Relaxed structures: I4/mmm In(001) on Fm-3m PbPo(100)

2 cells of In(001) on 1 of PbPo(100), with [1-10] along [011]; the film is strained by +0.3% and +0.3% in the plane and −0.4% along its normal. The learned potential PET-MAD placed the film on the substrate, for up to three pairs of terminations. DFT then relaxed up to 6 Å on each side of the interface, with the rest of the substrate held and the rest of the film rigid, and the same atoms of each slab alone.

The interface (In10Pb7Po7), relaxed in r2SCAN+rVV10:
24
Lattice="4.6911 0 0 0 4.6911 0 0 0 46.08" pbc="T T F"
Po 2.334 2.355 6.991
Pb 4.669 0.018 7.198
Pb 2.337 2.351 10.18
Po 4.678 0.005 10.285
Pb 0 0 13.653
Po 2.346 2.346 13.653
Po 0 0 16.97
Pb 2.346 2.346 16.97
Pb 0 0 20.287
Po 2.346 2.346 20.287
Po 4.598 0.016 23.616
Pb 2.26 2.36 23.581
Po 2.166 2.339 26.847
Pb 4.478 4.653 26.857
In 3.628 1.789 29.808
In 1.256 4.159 29.838
In 1.32 1.838 32.178
In 3.641 4.16 32.17
In 3.66 1.853 34.507
In 1.315 4.198 34.507
In 1.316 1.847 36.854
In 3.662 4.193 36.854
In 3.662 1.851 39.203
In 1.316 4.197 39.203

The strained slab of I4/mmm In(001) alone (In10), relaxed in r2SCAN+rVV10:
10
Lattice="4.6911 0 0 0 4.6911 0 0 0 22.4" pbc="T T F"
In 3.639 1.836 6.524
In 1.296 4.186 6.509
In 1.287 1.839 8.871
In 3.635 4.187 8.861
In 3.643 1.828 11.195
In 1.297 4.173 11.195
In 1.298 1.822 13.543
In 3.644 4.168 13.543
In 3.644 1.826 15.891
In 1.298 4.172 15.891
